Relaxed point defects in AgMg2Li2In3S8 (P-4)

Each is one defect in a periodic cell, named by the atoms that it adds and removes. Nearby atoms may have rearranged, and its site needn't be the most stable one. Unless it was free, the lattice is the bulk crystal's, which may come from another functional.

Mg in place of one In atom (Ag8In23Li16Mg17S64, charge -1), relaxed in r2SCAN:
128
Lattice="0 11.5004 -11.249 11.5004 0 -11.249 -11.5004 0 -11.249" pbc="T T T"
In 0.002 8.632 -30.903
S 1.436 10.067 -29.484
Mg 0.004 5.756 -28.115
S 4.33 10.066 -26.75
S 1.432 7.185 -26.75
S -1.428 10.063 -26.745
Li 0.003 8.616 -25.358
In 2.871 11.495 -25.347
S 1.472 4.226 -23.965
S -1.447 7.226 -23.958
S 4.302 7.229 -23.981
S -4.309 10.031 -23.955
S 1.449 10.017 -23.961
S 7.202 10.018 -23.968
Ag 0.058 0.045 -22.476
In -2.851 2.882 -22.491
Mg 2.876 2.876 -22.491
Ag 0.033 5.697 -22.541
Ag 5.696 5.719 -22.471
In -2.878 8.628 -22.506
In 2.881 8.601 -22.502
In 8.628 8.627 -22.489
In -8.633 8.651 -22.504
Ag 5.749 11.495 -22.504
S 1.527 1.463 -21.025
S -1.478 4.302 -21.013
S 4.229 4.288 -21.027
S -4.265 7.197 -21.027
S 1.479 7.184 -21.032
S 7.229 7.194 -21.035
S 4.264 10.046 -21.029
S -7.23 10.066 -21.032
S -1.486 10.054 -21.026
S 10.029 10.059 -21.038
In 0.044 2.835 -19.687
In -5.743 2.871 -19.653
In 5.707 2.915 -19.685
In -5.758 8.632 -19.665
In 0.006 8.618 -19.666
In 5.75 8.618 -19.653
Li -2.865 0.001 -19.631
Li 2.858 0.019 -19.634
Li -2.87 5.749 -19.63
Li 2.893 5.724 -19.636
Li 8.619 5.747 -19.629
Li -8.625 5.753 -19.63
Li 2.877 11.497 -19.629
S -1.433 1.431 -18.243
S 4.326 1.428 -18.235
S -4.315 4.328 -18.244
S 1.425 4.322 -18.236
S 7.185 4.318 -18.242
S -7.181 7.181 -18.248
S -1.433 7.18 -18.243
S 4.315 7.182 -18.236
S 10.067 7.178 -18.248
S -4.317 10.07 -18.243
S 1.431 10.07 -18.249
S 7.186 10.073 -18.248
Mg -0.007 0.001 -16.879
Mg -8.624 2.876 -16.861
Mg -2.868 2.873 -16.88
Mg 2.875 2.874 -16.887
Mg 0 5.743 -16.878
Mg 5.757 5.747 -16.879
Mg -5.756 5.751 -16.871
Mg -8.626 8.617 -16.865
Mg -2.875 8.625 -16.874
Mg 2.877 8.632 -16.868
Mg 8.626 8.624 -16.873
Mg 5.748 11.495 -16.868
S -4.322 1.439 -15.509
S 1.423 1.434 -15.501
S 7.179 1.434 -15.499
S -7.174 4.325 -15.512
S -1.428 4.317 -15.498
S 4.326 4.315 -15.5
S 10.072 4.313 -15.509
S -4.321 7.187 -15.503
S 1.421 7.186 -15.503
S 7.176 7.187 -15.498
S -1.428 10.066 -15.505
S 4.319 10.067 -15.503
In -8.588 0.046 -14.066
In -2.884 0.001 -14.095
Li -11.469 2.895 -14.099
Li -5.771 2.858 -14.103
Li -0.003 2.874 -14.11
Li 5.754 2.875 -14.11
In -8.661 5.706 -14.063
In -2.881 5.744 -14.086
In 8.633 5.75 -14.098
In 2.878 5.755 -14.1
Li -5.75 8.622 -14.11
Li 0.002 8.63 -14.112
Li 5.747 8.635 -14.109
S -7.223 1.531 -12.723
S -1.458 1.486 -12.716
S 4.3 1.48 -12.718
S 10.063 1.48 -12.715
S -4.312 4.275 -12.712
S 1.45 4.271 -12.718
S 7.207 4.266 -12.716
S -1.449 7.235 -12.72
S 4.299 7.234 -12.714
S 1.45 10.025 -12.734
Ag -0.007 0.002 -11.259
Ag -5.797 0.066 -11.288
Ag 0 5.757 -11.255
Ag 5.755 5.751 -11.26
In -2.9 2.87 -11.241
In 2.875 2.876 -11.248
S -4.272 1.447 -9.763
S 1.482 1.447 -9.778
S 7.236 1.446 -9.784
S -1.484 4.304 -9.783
S 4.27 4.303 -9.779
S 1.487 7.203 -9.781
Li -2.879 0.001 -8.38
In -0.004 2.88 -8.403
S -1.433 1.423 -6.996
S 4.319 1.426 -6.998
S 1.434 4.325 -6.997
Mg -5.75 0.007 -5.628
Mg 0.007 0 -5.622
Mg -2.88 2.877 -5.63
S 1.424 1.429 -4.264
In -2.867 0.008 -2.839

One Ag vacancy (Ag7In24Li16Mg16S64, charge -1), relaxed in r2SCAN:
127
Lattice="0 11.5004 -11.249 11.5004 0 -11.249 -11.5004 0 -11.249" pbc="T T T"
Li -2.824 11.465 -30.921
S 1.43 10.069 -29.5
S -1.422 10.064 -26.752
S 4.323 10.061 -26.754
S 1.428 7.18 -26.749
Li 0.003 8.621 -25.361
In -2.876 11.499 -25.35
S 1.446 4.255 -23.961
S -1.446 7.228 -23.965
S 4.304 7.227 -23.967
S -4.306 10.024 -23.964
S 1.45 10.019 -23.964
S 7.205 10.009 -23.977
In 2.828 2.81 -22.463
Ag -0.005 5.731 -22.502
Ag 5.75 5.751 -22.492
In -2.878 8.621 -22.5
In 2.881 8.621 -22.495
In 8.671 8.689 -22.464
Ag 5.771 11.494 -22.511
S 1.388 1.367 -21.12
S 10.114 10.131 -21.123
S -1.488 4.296 -21.019
S 4.258 4.291 -21.04
S -4.27 7.195 -21.028
S 1.481 7.19 -21.03
S 7.243 7.207 -21.04
S -7.246 10.061 -21.034
S -1.482 10.053 -21.029
S 4.272 10.055 -21.029
Li 2.828 0.033 -19.671
In 0.035 2.83 -19.706
In -5.73 2.863 -19.671
In 5.737 2.876 -19.658
In -5.768 8.635 -19.67
In 0.002 8.622 -19.651
In 5.765 8.623 -19.657
In 11.467 8.668 -19.709
Li -2.873 5.744 -19.632
Li 2.878 5.74 -19.629
Li -8.624 5.753 -19.633
Li 8.624 5.758 -19.631
Li -2.878 11.498 -19.628
S -1.43 1.43 -18.251
S 1.427 4.314 -18.253
S 10.075 7.185 -18.256
S 4.311 1.42 -18.245
S -4.317 4.322 -18.244
S 7.183 4.318 -18.244
S -7.182 7.177 -18.244
S -1.437 7.178 -18.242
S 4.319 7.181 -18.244
S -4.321 10.07 -18.248
S 1.435 10.074 -18.244
S 7.191 10.079 -18.246
Mg 0.001 -0.001 -16.892
Mg 5.759 0.004 -16.866
Mg -2.864 2.872 -16.885
Mg 2.872 2.88 -16.88
Mg 8.624 2.868 -16.862
Mg -5.75 5.749 -16.876
Mg 0.004 5.745 -16.876
Mg 5.751 5.749 -16.871
Mg 11.497 5.754 -16.878
Mg -8.636 8.627 -16.886
Mg -2.873 8.634 -16.864
Mg 2.878 8.63 -16.861
Mg 8.631 8.618 -16.881
Mg 0 11.499 -16.857
Mg 5.743 11.495 -16.867
S -4.323 1.438 -15.505
S 1.423 1.436 -15.503
S 7.189 1.426 -15.486
S -7.175 4.315 -15.505
S -1.429 4.319 -15.498
S 4.322 4.319 -15.494
S 10.087 4.303 -15.494
S -4.326 7.183 -15.506
S 1.415 7.196 -15.494
S 7.181 7.18 -15.496
S -1.428 10.065 -15.497
S 4.313 10.073 -15.486
In 2.877 0.001 -14.101
Li -5.755 2.874 -14.11
Li -0.001 2.877 -14.111
Li 5.763 2.876 -14.105
In -8.634 5.733 -14.083
In 8.627 5.732 -14.089
In -2.868 5.766 -14.083
In 2.876 5.768 -14.088
Li -5.747 8.624 -14.111
Li 5.74 8.622 -14.106
Li 0.03 8.678 -14.06
In 2.826 11.469 -14.04
S -7.207 1.49 -12.727
S -1.449 1.481 -12.716
S 4.306 1.476 -12.716
S -4.304 4.272 -12.717
S 1.447 4.272 -12.716
S 7.219 4.253 -12.698
S -1.447 7.243 -12.712
S 4.285 7.246 -12.698
S 10.143 1.367 -12.616
S 1.359 10.13 -12.617
Ag -5.771 0.008 -11.263
Ag -0.001 0 -11.256
In 8.7 2.818 -11.281
In 2.879 2.879 -11.251
Ag 0.005 5.771 -11.253
Ag 5.752 5.751 -11.269
In 2.803 8.681 -11.281
In -2.88 2.879 -11.245
S -4.27 1.443 -9.78
S 1.484 1.445 -9.781
S 7.249 1.437 -9.785
S -1.478 4.308 -9.781
S 4.273 4.304 -9.78
S 1.491 7.203 -9.771
Li 2.88 -0.001 -8.379
In 0 2.875 -8.402
S -1.433 1.424 -6.995
S 4.323 1.429 -7
S 1.438 4.321 -6.994
Mg 2.875 2.863 -5.616
S 1.429 1.433 -4.249
In -2.826 0.03 -2.791
Li -0.027 2.818 -2.812

One Li vacancy (Ag8In24Li15Mg16S64, charge -1), relaxed in r2SCAN:
127
Lattice="0 11.5004 -11.249 11.5004 0 -11.249 -11.5004 0 -11.249" pbc="T T T"
In 0.002 8.627 -30.905
Li -2.874 11.499 -30.879
S 1.428 10.072 -29.493
Mg -2.87 8.634 -28.118
Mg 2.88 8.634 -28.122
Mg 5.741 11.497 -28.123
S 1.422 7.188 -26.754
S -1.431 10.069 -26.749
S 4.333 10.056 -26.747
Li -0.001 8.638 -25.359
S 1.45 4.27 -23.969
S -1.449 7.233 -23.966
S 4.299 7.231 -23.964
S -4.298 10.019 -23.975
S 1.446 10.036 -23.971
S 7.199 10.022 -23.965
In -2.875 2.876 -22.494
In 2.874 2.875 -22.494
Ag 0.001 5.753 -22.502
In -2.878 8.639 -22.499
In 2.864 8.644 -22.513
S 1.48 1.447 -21.026
S -1.479 4.302 -21.026
S 4.267 4.306 -21.029
S -4.263 7.197 -21.029
S 1.489 7.202 -21.031
S 7.233 7.195 -21.031
S 10.012 10.05 -21.032
S -7.235 10.054 -21.029
S -1.472 10.061 -21.038
S 4.267 10.056 -21.032
In -5.757 2.88 -19.66
In 5.758 2.87 -19.66
In -5.75 8.625 -19.656
In -0.003 8.625 -19.656
In 5.75 8.626 -19.66
Li 2.875 0.002 -19.622
In 0 2.875 -19.631
Li -8.626 5.746 -19.639
Li -2.873 5.747 -19.621
Li 8.628 5.745 -19.64
Li 2.875 5.75 -19.63
S -1.438 1.419 -18.246
S 4.32 1.435 -18.246
S -4.32 4.315 -18.246
S 1.439 4.33 -18.246
S 7.184 4.329 -18.246
S -7.185 7.176 -18.249
S -1.427 7.179 -18.244
S 4.317 7.178 -18.247
S 10.062 7.177 -18.248
S -4.315 10.075 -18.249
S 1.438 10.075 -18.248
S 7.183 10.073 -18.247
Mg -5.742 0.006 -16.869
Mg 5.741 5.745 -16.869
Mg -5.741 5.753 -16.874
Mg -2.88 8.617 -16.873
Mg 2.87 8.617 -16.869
Mg 0.017 0.023 -16.843
Mg -2.851 2.889 -16.843
Mg 2.852 2.86 -16.843
Mg -0.016 5.726 -16.844
S -4.324 1.431 -15.501
S 1.414 1.45 -15.497
S 7.175 1.438 -15.506
S -7.176 4.313 -15.506
S -1.415 4.302 -15.496
S 4.323 4.321 -15.501
S 10.074 4.316 -15.503
S -4.334 7.195 -15.499
S 1.431 7.183 -15.501
S 7.175 7.186 -15.507
S -1.423 10.064 -15.505
S 4.324 10.066 -15.507
In -2.841 0.037 -14.067
In 2.85 0.034 -14.137
Li -5.738 2.877 -14.111
Li 5.738 2.873 -14.111
In -2.852 5.718 -14.138
In 2.841 5.715 -14.067
In -8.623 5.754 -14.102
In 8.623 5.754 -14.096
Li -5.751 8.625 -14.106
Li 0.001 8.613 -14.111
Li 5.751 8.626 -14.112
In -2.879 11.498 -14.103
In 2.876 11.498 -14.096
S -1.405 1.541 -12.784
S 1.404 4.215 -12.781
S -7.199 1.482 -12.719
S 4.297 1.476 -12.721
S 10.05 1.481 -12.721
S -4.3 4.277 -12.72
S 7.198 4.269 -12.718
S -1.448 7.218 -12.724
S 4.298 7.234 -12.726
S 1.448 10.018 -12.717
Ag -5.741 0 -11.257
Ag 5.742 0.008 -11.265
Ag -0.042 0.052 -11.301
In -2.843 2.848 -11.3
In 2.842 2.905 -11.3
Ag -5.745 5.746 -11.263
Ag 0.038 5.709 -11.3
Ag 5.74 5.754 -11.257
In -2.867 8.61 -11.265
In 2.878 8.614 -11.25
S 1.49 1.449 -9.793
S 7.233 1.444 -9.781
S -4.259 1.454 -9.788
S -1.49 4.304 -9.794
S 4.261 4.297 -9.788
S 1.474 7.191 -9.787
Li -2.873 0.003 -8.39
Li 2.873 0.006 -8.391
In 0 2.876 -8.437
S -1.43 1.431 -7.003
S 4.316 1.422 -6.997
S 1.429 4.321 -7.002
Mg 0 0.001 -5.633
Mg -2.875 2.876 -5.633
Mg 2.875 2.875 -5.633
Mg -0.001 5.75 -5.632
S 1.425 1.436 -4.255
Li 0 2.875 -2.863
Ag -0.002 0 -0.005
